Relaxed structures from a DFT study of these cases:
- bis(2,4-dimethylpentadienyl)ruthenium adsorbed on amorphous HfO2 with 6.7 OH per nm²
- the reaction O-H* + Ru(dmpd)2 → O-Ru(dmpd)* + Hdmpd (Ru(dmpd)2 = bis(2,4-dimethylpentadienyl)ruthenium) on amorphous HfO2 with 6.7 OH per nm²
- the reaction Ru(dmpd)2 → Ru(dmpd)* + dmpd* (Ru(dmpd)2 = bis(2,4-dimethylpentadienyl)ruthenium) on amorphous HfO2 with 6.7 OH per nm²

They can include metastable forms and reference structures, such as a clean host or a free molecule. Learned potentials proposed many of the starting structures, and made any amorphous part.

A slab (C14H36Hf28O63Ru), relaxed in r2SCAN+rVV10 with the first 49 atoms held:
142
Lattice="11.0452 0 0 -0.3012 10.8186 0 0 0 35" pbc="T T F"
H 3.936 6.808 6
O 4.146 7.474 6.655
H 0.503 1.544 7.021
H 2.618 3.776 7.006
O 1.034 0.885 7.479
O 1.971 3.436 7.627
H 6.892 8.544 7.691
O 1.544 9.102 7.87
O 9.528 8.735 8.066
Hf 3.057 7.979 8.209
H 4.377 10.627 8.22
O 2.018 6.307 8.3
O 4.565 9.685 8.312
O 6.901 8.256 8.61
Hf -0.088 9.996 8.558
O 10.165 4.413 8.75
Hf 2.333 1.742 8.914
O 4.261 1.958 8.916
Hf 1.026 4.792 8.981
H 6.879 6.044 8.958
O 9.872 0.572 9.287
O 6.962 5.309 9.578
O 7.57 2.533 9.751
Hf 8.725 8.243 9.782
O 1.72 0.124 9.932
Hf 5.617 9.168 10.042
O 1.548 3.061 10.13
Hf 8.717 4.309 10.109
O 3.958 7.954 10.117
Hf 5.618 2.347 10.356
O 9.403 6.454 10.39
O 10.53 9.066 10.431
O 5.564 0.263 10.567
Hf 8.797 1.012 10.78
O 7.66 9.826 10.836
O 0.983 5.385 10.872
O 5.046 4.194 10.951
O 6.887 7.56 10.973
O 9.74 2.813 11.216
Hf 6.206 5.764 11.69
O 1.466 8.172 11.661
Hf 0.732 10.249 11.7
Hf -0.152 6.857 11.828
Hf 0.517 3.438 11.92
O 7.726 4.499 11.956
O 4.279 2.08 12.061
O 6.846 1.814 12.203
Hf 3.387 7.977 12.179
O 5.192 9.052 12.168
O 9.968 0.161 12.253
O 0.985 1.481 12.344
O 4.174 6.113 12.329
O 2.797 10.174 12.544
Hf 5.16 0.301 12.636
O 10.301 5.038 12.6
Hf 4.024 4.003 12.769
O 9.407 8.091 12.793
Hf 7.383 8.7 12.751
O 2.085 3.873 13.161
O 6.741 6.886 13.471
O 6.692 10.459 13.505
Hf 7.484 3.127 13.602
O 5.773 4.243 13.607
O 0.456 9.903 13.728
O 0.394 6.869 13.92
Hf 10.787 1.063 13.987
O 8.857 1.718 14.234
O -0.074 3.155 14.237
O 3.022 8.115 14.243
O 4.415 0.174 14.519
Hf 10.23 5.147 14.587
Hf 10.164 8.59 14.749
O 8.283 4.701 14.785
O 7.947 8.76 14.845
Hf 2.251 10.086 14.755
H 5.788 4.896 14.898
O 3.206 5.198 15.008
O 1.559 1.224 15.085
O 6.571 1.871 15.104
Hf 7.922 0.136 15.163
Hf 1.864 3.326 15.161
O 3.891 2.849 15.284
Hf 7.428 6.701 15.385
Hf 1.941 6.8 15.372
O 9.639 10.513 15.383
O 9.469 6.835 15.632
O 0.757 5.053 15.828
O 5.873 5.339 15.82
O 0.993 8.618 15.866
Hf 4.929 1.33 16.088
O 6.165 10.623 16.648
O 3.112 10.681 16.709
Hf 4.209 4.669 16.796
H 8.206 2.209 16.885
H 6.056 9.679 16.877
O 6.638 7.661 16.966
H 7.761 3.958 17.101
O 2.379 3.589 17.246
O 2.974 6.465 17.16
H 0.536 0.773 17.461
H 2.52 10.708 17.465
O 5.144 2.842 17.567
H 1.718 4.203 17.59
H 6.063 7.148 17.555
C 8.716 1.68 17.681
H 8.495 0.618 17.762
C 8.064 4.4 18.039
H 3.181 6.91 17.985
C 10.019 2.054 18.116
H 10.303 6.428 18.086
H 5.893 2.912 18.181
H 7.465 5.266 18.309
C 0.015 1.007 18.397
C 10.344 3.421 18.364
C 9.445 4.519 18.395
O 4.886 5.516 18.508
H 10.597 0.081 18.74
H 0.28 3.596 18.797
C 9.962 5.824 18.933
H 0.749 1.344 19.132
H 5.494 5.044 19.083
H 7.033 10.342 19.341
H 9.168 6.385 19.426
Ru 8.531 2.85 19.513
H 5.998 1.404 19.583
H 10.799 5.696 19.622
C 6.676 1.941 20.242
H 8.564 10.137 20.215
C 7.542 10.512 20.291
C 7.784 1.146 20.684
H 6.159 2.602 20.923
H 7.02 9.916 21.046
C 8.183 4.071 21.297
H 8.537 5.098 21.311
C 8.899 1.691 21.37
H 9.727 1.01 21.551
C 9.167 3.081 21.574
H 7.167 3.96 21.646
H 10.811 4.46 21.631
H 0.264 2.759 21.667
C 10.555 3.47 22.008
H 10.602 3.518 23.1

A slab (C14H36Hf28O63Ru), relaxed in r2SCAN+rVV10 with the first 49 atoms held:
142
Lattice="11.0452 0 0 -0.3012 10.8186 0 0 0 35" pbc="T T F"
H 3.936 6.808 6
O 4.146 7.474 6.655
H 0.503 1.544 7.021
H 2.618 3.776 7.006
O 1.034 0.885 7.479
O 1.971 3.436 7.627
H 6.892 8.544 7.691
O 1.544 9.102 7.87
O 9.528 8.735 8.066
Hf 3.057 7.979 8.209
H 4.377 10.627 8.22
O 2.018 6.307 8.3
O 4.565 9.685 8.312
O 6.901 8.256 8.61
Hf -0.088 9.996 8.558
O 10.165 4.413 8.75
Hf 2.333 1.742 8.914
O 4.261 1.958 8.916
Hf 1.026 4.792 8.981
H 6.879 6.044 8.958
O 9.872 0.572 9.287
O 6.962 5.309 9.578
O 7.57 2.533 9.751
Hf 8.725 8.243 9.782
O 1.72 0.124 9.932
Hf 5.617 9.168 10.042
O 1.548 3.061 10.13
Hf 8.717 4.309 10.109
O 3.958 7.954 10.117
Hf 5.618 2.347 10.356
O 9.403 6.454 10.39
O 10.53 9.066 10.431
O 5.564 0.263 10.567
Hf 8.797 1.012 10.78
O 7.66 9.826 10.836
O 0.983 5.385 10.872
O 5.046 4.194 10.951
O 6.887 7.56 10.973
O 9.74 2.813 11.216
Hf 6.206 5.764 11.69
O 1.466 8.172 11.661
Hf 0.732 10.249 11.7
Hf -0.152 6.857 11.828
Hf 0.517 3.438 11.92
O 7.726 4.499 11.956
O 4.279 2.08 12.061
O 6.846 1.814 12.203
Hf 3.387 7.977 12.179
O 5.192 9.052 12.168
O 9.969 0.16 12.252
O 0.986 1.481 12.344
O 4.174 6.113 12.329
O 2.799 10.174 12.546
Hf 5.158 0.3 12.636
O 10.301 5.038 12.6
Hf 4.024 4.003 12.768
O 9.407 8.091 12.793
Hf 7.382 8.699 12.751
O 2.085 3.872 13.161
O 6.74 6.886 13.472
O 6.69 10.459 13.506
Hf 7.483 3.127 13.601
O 5.772 4.242 13.609
O 0.457 9.902 13.728
O 0.394 6.869 13.92
Hf 10.789 1.063 13.986
O 8.858 1.718 14.23
O -0.073 3.155 14.239
O 3.023 8.114 14.242
O 4.416 0.179 14.521
Hf 10.23 5.148 14.587
Hf 10.165 8.589 14.749
O 8.282 4.702 14.785
O 7.946 8.759 14.845
Hf 2.253 10.088 14.755
H 5.784 4.897 14.902
O 3.203 5.194 15.009
O 1.563 1.223 15.084
O 6.576 1.873 15.11
Hf 7.923 0.136 15.16
Hf 1.864 3.328 15.161
O 3.891 2.849 15.293
Hf 7.428 6.7 15.385
Hf 1.941 6.8 15.373
O 9.64 10.512 15.38
O 9.469 6.835 15.633
O 0.756 5.054 15.829
O 5.869 5.341 15.823
O 0.994 8.618 15.865
Hf 4.933 1.331 16.092
O 6.177 10.631 16.657
O 3.119 10.676 16.709
Hf 4.206 4.665 16.799
H 8.279 2.183 16.858
H 6.066 9.688 16.889
O 6.649 7.657 16.974
H 7.772 3.908 17.063
O 2.373 3.588 17.249
O 2.979 6.469 17.157
H 0.647 0.877 17.487
H 2.538 10.687 17.474
O 5.138 2.839 17.574
H 1.709 4.197 17.595
H 6.073 7.147 17.563
H 8.612 0.593 17.722
C 8.788 1.664 17.661
C 8.026 4.343 18.019
H 3.182 6.908 17.986
C 10.067 2.081 18.127
H 10.153 6.47 18.144
H 5.892 2.902 18.184
H 7.383 5.18 18.278
C 0.095 1.069 18.414
C 10.333 3.456 18.401
C 9.389 4.516 18.42
O 4.87 5.508 18.519
H 10.703 0.12 18.725
H 0.251 3.667 18.856
C 9.836 5.837 18.98
H 5.453 5.025 19.109
H 0.799 1.417 19.173
H 7.256 10.216 19.268
H 6.092 1.192 19.431
Ru 8.507 2.801 19.492
H 9.011 6.351 19.473
H 10.673 5.741 19.674
C 6.69 1.767 20.133
H 8.748 10.112 20.226
C 7.702 10.42 20.243
C 7.828 1.047 20.627
H 6.089 2.379 20.791
H 7.177 9.792 20.969
C 7.997 3.988 21.259
H 8.277 5.038 21.289
C 8.869 1.664 21.366
H 9.732 1.04 21.588
C 9.033 3.068 21.583
H 6.976 3.804 21.558
H 10.568 4.56 21.72
H 0.14 2.898 21.777
C 10.367 3.552 22.082
H 10.359 3.597 23.176

A slab (C14H36Hf28O63Ru), relaxed in r2SCAN+rVV10 with the first 49 atoms held:
142
Lattice="11.0452 0 0 -0.3012 10.8186 0 0 0 35" pbc="T T F"
H 3.936 6.808 6
O 4.146 7.474 6.655
H 0.503 1.544 7.021
H 2.618 3.776 7.006
O 1.034 0.885 7.479
O 1.971 3.436 7.627
H 6.892 8.544 7.691
O 1.544 9.102 7.87
O 9.528 8.735 8.066
Hf 3.057 7.979 8.209
H 4.377 10.627 8.22
O 2.018 6.307 8.3
O 4.565 9.685 8.312
O 6.901 8.256 8.61
Hf -0.088 9.996 8.558
O 10.165 4.413 8.75
Hf 2.333 1.742 8.914
O 4.261 1.958 8.916
Hf 1.026 4.792 8.981
H 6.879 6.044 8.958
O 9.872 0.572 9.287
O 6.962 5.309 9.578
O 7.57 2.533 9.751
Hf 8.725 8.243 9.782
O 1.72 0.124 9.932
Hf 5.617 9.168 10.042
O 1.548 3.061 10.13
Hf 8.717 4.309 10.109
O 3.958 7.954 10.117
Hf 5.618 2.347 10.356
O 9.403 6.454 10.39
O 10.53 9.066 10.431
O 5.564 0.263 10.567
Hf 8.797 1.012 10.78
O 7.66 9.826 10.836
O 0.983 5.385 10.872
O 5.046 4.194 10.951
O 6.887 7.56 10.973
O 9.74 2.813 11.216
Hf 6.206 5.764 11.69
O 1.466 8.172 11.661
Hf 0.732 10.249 11.7
Hf -0.152 6.857 11.828
Hf 0.517 3.438 11.92
O 7.726 4.499 11.956
O 4.279 2.08 12.061
O 6.846 1.814 12.203
Hf 3.387 7.977 12.179
O 5.192 9.052 12.168
O 9.97 0.17 12.255
O 0.996 1.487 12.344
O 4.181 6.122 12.343
Hf 5.158 0.298 12.63
O 10.289 5.046 12.598
O 2.791 10.189 12.553
Hf 4.045 3.968 12.814
O 9.403 8.103 12.796
Hf 7.379 8.694 12.752
O 2.082 3.974 13.142
O 6.75 6.889 13.477
O 6.698 10.464 13.495
Hf 7.495 3.147 13.585
O 5.813 4.299 13.605
O 0.447 9.91 13.73
O 0.385 6.886 13.917
Hf 10.784 1.063 13.984
O -0.063 3.155 14.186
O 3.008 8.123 14.242
O 8.857 1.731 14.253
O 4.465 0.095 14.533
Hf 10.243 5.155 14.583
Hf 10.151 8.608 14.748
O 8.3 4.696 14.828
Hf 2.251 10.093 14.756
O 3.886 2.83 14.95
H 5.798 4.894 14.929
O 7.935 8.763 14.858
O 1.561 1.227 15.068
O 6.561 1.907 15.071
Hf 1.87 3.329 15.101
O 3.235 5.256 15.067
Hf 7.9 0.153 15.151
Hf 7.45 6.696 15.394
Hf 1.914 6.823 15.366
O 9.617 10.527 15.394
O 9.488 6.842 15.63
O 0.789 5.035 15.781
O 5.884 5.337 15.855
O 0.987 8.642 15.866
Hf 4.873 1.427 15.989
H 9.496 2.827 16.575
O 3.099 10.777 16.702
O 6.21 10.812 16.712
Hf 4.181 4.817 16.839
H 0.12 2.242 16.955
O 6.782 7.564 17.065
H 6.07 9.917 17.06
O 2.519 3.46 17.156
H 8.052 3.777 17.15
O 2.913 6.546 17.193
C 10.184 2.506 17.345
H 2.768 0.087 17.413
O 5.14 2.961 17.471
H 6.163 7.089 17.641
H 6.072 3.103 17.703
H 1.785 3.725 17.731
H 10.458 6.21 17.848
H 3.054 7.03 18.01
H 10.112 10.439 18.068
C 8.028 4.062 18.194
C 9.775 1.626 18.401
H 7.548 5.023 18.363
O 4.864 5.68 18.542
H 0.653 0.702 18.567
C 10.65 0.451 18.74
H 0.877 5.579 18.697
C 10.845 5.642 18.689
H 8.579 6.996 18.956
Ru 9.969 3.702 19.142
H 5.449 5.166 19.104
C 8.661 1.894 19.235
C 7.894 3.102 19.243
H 1.623 4.208 19.721
H 10.529 0.117 19.772
C 10.089 5.771 19.896
H 1.372 2.437 20.02
C 0.925 3.428 20.005
C 8.973 6.779 19.95
H 8.518 1.222 20.078
H 5.962 3.009 20.174
H 9.371 7.719 20.346
C 6.976 3.352 20.411
H 6.923 4.42 20.634
H 8.15 6.47 20.599
C -0.029 3.693 21.031
C 10.231 4.887 21
H 7.305 2.833 21.312
H 10.97 1.691 21.796
H 9.502 5.005 21.799
C 10.779 2.708 22.142
H 9.76 2.76 22.53
H 0.423 2.903 22.969

A slab (C14H36Hf28O63Ru), relaxed in r2SCAN+rVV10 with the first 49 atoms held:
142
Lattice="11.0452 0 0 -0.3012 10.8186 0 0 0 35" pbc="T T F"
H 3.936 6.808 6
O 4.146 7.474 6.655
H 0.503 1.544 7.021
H 2.618 3.776 7.006
O 1.034 0.885 7.479
O 1.971 3.436 7.627
H 6.892 8.544 7.691
O 1.544 9.102 7.87
O 9.528 8.735 8.066
Hf 3.057 7.979 8.209
H 4.377 10.627 8.22
O 2.018 6.307 8.3
O 4.565 9.685 8.312
O 6.901 8.256 8.61
Hf -0.088 9.996 8.558
O 10.165 4.413 8.75
Hf 2.333 1.742 8.914
O 4.261 1.958 8.916
Hf 1.026 4.792 8.981
H 6.879 6.044 8.958
O 9.872 0.572 9.287
O 6.962 5.309 9.578
O 7.57 2.533 9.751
Hf 8.725 8.243 9.782
O 1.72 0.124 9.932
Hf 5.617 9.168 10.042
O 1.548 3.061 10.13
Hf 8.717 4.309 10.109
O 3.958 7.954 10.117
Hf 5.618 2.347 10.356
O 9.403 6.454 10.39
O 10.53 9.066 10.431
O 5.564 0.263 10.567
Hf 8.797 1.012 10.78
O 7.66 9.826 10.836
O 0.983 5.385 10.872
O 5.046 4.194 10.951
O 6.887 7.56 10.973
O 9.74 2.813 11.216
Hf 6.206 5.764 11.69
O 1.466 8.172 11.661
Hf 0.732 10.249 11.7
Hf -0.152 6.857 11.828
Hf 0.517 3.438 11.92
O 7.726 4.499 11.956
O 4.279 2.08 12.061
O 6.846 1.814 12.203
Hf 3.387 7.977 12.179
O 5.192 9.052 12.168
O 9.976 0.174 12.253
O 1.004 1.492 12.349
O 4.181 6.124 12.348
Hf 5.158 0.297 12.632
O 10.285 5.046 12.595
O 2.789 10.191 12.554
Hf 4.044 3.957 12.816
O 9.403 8.106 12.795
Hf 7.378 8.694 12.751
O 2.078 4.015 13.151
O 6.75 6.889 13.476
O 6.702 10.466 13.492
Hf 7.487 3.151 13.585
O 5.807 4.308 13.613
O 0.447 9.91 13.731
O 0.38 6.885 13.913
Hf 10.783 1.066 13.986
O -0.058 3.156 14.182
O 3.005 8.12 14.242
O 8.855 1.736 14.255
O 4.472 0.072 14.536
Hf 10.238 5.149 14.579
Hf 10.146 8.61 14.746
O 8.294 4.698 14.831
Hf 2.251 10.093 14.757
O 3.864 2.8 14.874
O 7.931 8.762 14.858
H 5.772 4.906 14.965
O 1.554 1.226 15.077
O 6.551 1.908 15.053
Hf 1.876 3.332 15.103
O 3.247 5.265 15.139
Hf 7.895 0.158 15.15
Hf 7.454 6.693 15.389
Hf 1.9 6.819 15.355
O 9.612 10.527 15.39
O 9.489 6.841 15.622
O 0.783 5.035 15.778
O 5.869 5.358 15.881
O 0.985 8.639 15.868
Hf 4.859 1.446 15.967
H 9.514 2.776 16.56
O 6.5 0.013 16.708
O 3.089 10.799 16.704
H 0.151 2.235 16.945
Hf 4.179 4.88 16.916
H 8.047 3.682 17.127
O 6.815 7.569 17.073
H 6.055 9.942 17.064
O 2.53 3.482 17.161
O 2.829 6.576 17.241
C 10.207 2.471 17.333
H 2.731 0.168 17.379
O 5.109 2.989 17.427
H 6.021 3.132 17.731
H 1.778 3.724 17.724
H 6.262 7.029 17.657
H 10.373 6.184 17.863
H 2.773 7.165 17.994
H 10.233 10.414 18.029
C 7.991 3.954 18.173
C 9.817 1.571 18.38
H 7.456 4.883 18.353
H 0.724 0.716 18.574
O 4.98 5.643 18.587
C 10.727 0.423 18.718
H 0.798 5.571 18.716
C 10.764 5.616 18.702
H 8.477 6.915 18.956
Ru 9.943 3.645 19.133
C 8.688 1.8 19.205
C 7.878 2.979 19.208
H 4.685 6.339 19.173
H 10.597 0.069 19.742
H 1.577 4.225 19.733
C 9.995 5.709 19.903
H 8.56 1.121 20.044
H 1.378 2.447 20.018
C 0.9 3.423 20.005
C 8.843 6.677 19.956
H 5.964 2.741 20.138
C 6.937 3.19 20.365
H 9.195 7.615 20.398
H 6.758 4.253 20.52
H 8.011 6.313 20.562
C -0.07 3.651 21.027
C 10.154 4.82 21.002
H 7.314 2.744 21.287
H 10.975 1.64 21.769
H 9.414 4.907 21.794
C 10.761 2.647 22.128
H 9.741 2.672 22.515
H 0.4 2.848 22.958

A slab (C14H36Hf28O63Ru), relaxed in r2SCAN+rVV10 with the first 49 atoms held:
142
Lattice="11.0452 0 0 -0.3012 10.8186 0 0 0 35" pbc="T T F"
H 3.936 6.808 6
O 4.146 7.474 6.655
H 0.503 1.544 7.021
H 2.618 3.776 7.006
O 1.034 0.885 7.479
O 1.971 3.436 7.627
H 6.892 8.544 7.691
O 1.544 9.102 7.87
O 9.528 8.735 8.066
Hf 3.057 7.979 8.209
H 4.377 10.627 8.22
O 2.018 6.307 8.3
O 4.565 9.685 8.312
O 6.901 8.256 8.61
Hf -0.088 9.996 8.558
O 10.165 4.413 8.75
Hf 2.333 1.742 8.914
O 4.261 1.958 8.916
Hf 1.026 4.792 8.981
H 6.879 6.044 8.958
O 9.872 0.572 9.287
O 6.962 5.309 9.578
O 7.57 2.533 9.751
Hf 8.725 8.243 9.782
O 1.72 0.124 9.932
Hf 5.617 9.168 10.042
O 1.548 3.061 10.13
Hf 8.717 4.309 10.109
O 3.958 7.954 10.117
Hf 5.618 2.347 10.356
O 9.403 6.454 10.39
O 10.53 9.066 10.431
O 5.564 0.263 10.567
Hf 8.797 1.012 10.78
O 7.66 9.826 10.836
O 0.983 5.385 10.872
O 5.046 4.194 10.951
O 6.887 7.56 10.973
O 9.74 2.813 11.216
Hf 6.206 5.764 11.69
O 1.466 8.172 11.661
Hf 0.732 10.249 11.7
Hf -0.152 6.857 11.828
Hf 0.517 3.438 11.92
O 7.726 4.499 11.956
O 4.279 2.08 12.061
O 6.846 1.814 12.203
Hf 3.387 7.977 12.179
O 5.192 9.052 12.168
O 9.971 0.157 12.245
O 0.987 1.48 12.334
O 4.175 6.114 12.332
O 2.795 10.176 12.546
Hf 5.16 0.3 12.634
O 10.296 5.041 12.596
Hf 4.03 3.999 12.776
O 9.405 8.092 12.796
Hf 7.382 8.698 12.752
O 2.088 3.888 13.159
O 6.735 6.888 13.471
O 6.693 10.459 13.506
Hf 7.486 3.128 13.602
O 5.781 4.253 13.607
O 0.451 9.903 13.727
O 0.391 6.869 13.922
Hf 10.783 1.061 13.97
O 8.854 1.713 14.222
O -0.073 3.155 14.21
O 3.013 8.115 14.245
O 4.424 0.15 14.522
Hf 10.229 5.148 14.583
O 8.284 4.704 14.801
Hf 10.158 8.595 14.754
Hf 2.245 10.09 14.757
H 5.808 4.865 14.922
O 7.943 8.761 14.85
O 3.207 5.215 15.021
O 1.558 1.231 15.064
O 6.572 1.877 15.1
Hf 7.914 0.139 15.164
O 3.9 2.866 15.247
Hf 1.859 3.329 15.152
Hf 7.429 6.693 15.381
Hf 1.928 6.805 15.377
O 9.634 10.522 15.379
O 9.47 6.836 15.633
O 0.752 5.041 15.824
O 5.893 5.305 15.845
O 0.987 8.623 15.867
Hf 4.915 1.341 16.068
H 9.998 2.077 16.607
O 6.158 10.663 16.646
O 3.072 10.739 16.711
H 8.339 2.759 16.84
Hf 4.195 4.69 16.799
H 6.062 9.734 16.928
O 6.672 7.618 16.987
O 2.403 3.551 17.228
O 2.97 6.472 17.169
H 0.276 1.023 17.251
C 9.293 2.511 17.3
H 2.712 0.096 17.39
O 5.093 2.825 17.585
H 6.098 7.109 17.58
H 1.7 4.032 17.681
H 9.384 5.521 17.928
H 3.175 6.933 17.986
H 7.915 4.585 18.176
H 8.471 9.668 18.209
C 0.301 0.887 18.322
H 5.772 2.84 18.265
C 9.737 3.449 18.283
C 8.946 4.708 18.518
O 4.907 5.545 18.5
H 0.43 10.749 18.615
C 8.14 10.373 18.967
H 7.072 10.519 18.965
C 10.85 3.192 19.128
H 5.545 5.129 19.081
Ru 9.436 1.479 19.215
C 0.517 1.956 19.234
H 10.317 8.938 19.408
H 8.943 5.022 19.564
H 6.711 1.243 19.702
H 7.095 3.012 19.911
H -0.006 3.926 19.909
C 7.45 1.983 19.98
H 2.467 2.125 20.073
C 8.883 10.336 20.185
C 1.469 1.798 20.388
C 9.939 9.28 20.371
H 1.547 0.75 20.681
H 9.488 8.413 20.865
H 10.776 9.619 20.984
C 8.351 1.752 21.063
C 9.072 0.523 21.182
H 1.176 2.388 21.258
H 8.497 3.817 21.637
H 9.773 0.456 22.01
C 8.622 2.829 22.08
H 9.629 2.758 22.496
H 7.908 2.752 22.906

A slab (C14H36Hf28O63Ru), relaxed in r2SCAN+rVV10 with the first 49 atoms held:
142
Lattice="11.0452 0 0 -0.3012 10.8186 0 0 0 35" pbc="T T F"
H 3.936 6.808 6
O 4.146 7.474 6.655
H 0.503 1.544 7.021
H 2.618 3.776 7.006
O 1.034 0.885 7.479
O 1.971 3.436 7.627
H 6.892 8.544 7.691
O 1.544 9.102 7.87
O 9.528 8.735 8.066
Hf 3.057 7.979 8.209
H 4.377 10.627 8.22
O 2.018 6.307 8.3
O 4.565 9.685 8.312
O 6.901 8.256 8.61
Hf -0.088 9.996 8.558
O 10.165 4.413 8.75
Hf 2.333 1.742 8.914
O 4.261 1.958 8.916
Hf 1.026 4.792 8.981
H 6.879 6.044 8.958
O 9.872 0.572 9.287
O 6.962 5.309 9.578
O 7.57 2.533 9.751
Hf 8.725 8.243 9.782
O 1.72 0.124 9.932
Hf 5.617 9.168 10.042
O 1.548 3.061 10.13
Hf 8.717 4.309 10.109
O 3.958 7.954 10.117
Hf 5.618 2.347 10.356
O 9.403 6.454 10.39
O 10.53 9.066 10.431
O 5.564 0.263 10.567
Hf 8.797 1.012 10.78
O 7.66 9.826 10.836
O 0.983 5.385 10.872
O 5.046 4.194 10.951
O 6.887 7.56 10.973
O 9.74 2.813 11.216
Hf 6.206 5.764 11.69
O 1.466 8.172 11.661
Hf 0.732 10.249 11.7
Hf -0.152 6.857 11.828
Hf 0.517 3.438 11.92
O 7.726 4.499 11.956
O 4.279 2.08 12.061
O 6.846 1.814 12.203
Hf 3.387 7.977 12.179
O 5.192 9.052 12.168
O 9.977 0.167 12.245
O 1.002 1.489 12.344
O 4.181 6.124 12.347
Hf 5.162 0.299 12.63
O 10.287 5.049 12.598
O 2.789 10.184 12.551
Hf 4.044 3.961 12.818
O 9.407 8.103 12.8
Hf 7.382 8.7 12.753
O 2.077 3.994 13.146
O 6.75 6.897 13.477
O 6.7 10.467 13.503
Hf 7.492 3.148 13.588
O 5.813 4.31 13.604
O 0.449 9.91 13.73
O 0.39 6.875 13.926
Hf 10.775 1.066 13.971
O 8.852 1.73 14.243
O -0.063 3.16 14.178
O 3.001 8.121 14.251
O 4.454 0.091 14.525
Hf 10.24 5.15 14.585
O 8.298 4.706 14.821
Hf 10.15 8.611 14.752
Hf 2.247 10.09 14.756
O 3.879 2.821 14.885
H 5.813 4.885 14.932
O 7.941 8.769 14.857
O 1.537 1.239 15.076
O 6.556 1.914 15.075
Hf 1.868 3.331 15.098
O 3.232 5.258 15.095
Hf 7.895 0.16 15.166
Hf 7.449 6.708 15.388
Hf 1.908 6.823 15.379
O 9.619 10.532 15.38
O 9.488 6.845 15.635
O 0.774 5.021 15.82
O 5.901 5.329 15.861
O 0.984 8.641 15.873
Hf 4.845 1.434 15.971
H 10.366 2.005 16.626
O 6.12 10.776 16.647
O 3.061 10.817 16.699
H 8.774 2.848 16.778
Hf 4.202 4.841 16.854
O 6.733 7.612 17.019
H 5.973 9.868 16.96
O 2.608 3.41 17.131
O 2.913 6.549 17.215
H 0.525 0.87 17.298
C 9.68 2.519 17.282
H 2.685 0.211 17.354
O 5.197 2.978 17.449
H 6.143 3.082 17.607
H 6.161 7.13 17.634
H 1.92 3.561 17.793
H 9.965 5.491 17.897
H 3.065 7.05 18.02
H 8.542 9.715 18.143
H 8.432 4.682 18.189
C 10.162 3.408 18.292
C 0.505 0.715 18.367
C 9.475 4.728 18.511
O 4.903 5.699 18.55
H 0.537 10.541 18.661
H 7.174 10.668 18.833
C 8.226 10.444 18.886
H 5.512 5.211 19.108
Ru 9.657 1.461 19.189
C 0.167 3.05 19.183
C 0.765 1.752 19.306
H 10.267 8.847 19.439
H 6.905 1.439 19.511
H 9.51 5.057 19.551
H 7.403 3.169 19.748
C 7.675 2.119 19.848
H 0.381 3.758 19.981
C 8.9 10.348 20.141
H 2.679 1.733 20.257
C 9.854 9.21 20.381
C 1.638 1.5 20.506
H 1.603 0.448 20.79
H 9.302 8.378 20.83
C 8.493 1.821 20.977
C 9.113 0.542 21.132
H 10.672 9.474 21.054
H 1.351 2.108 21.365
H 8.757 3.87 21.557
H 9.759 0.422 21.999
C 8.791 2.878 22.007
H 9.769 2.737 22.47
H 8.035 2.854 22.798
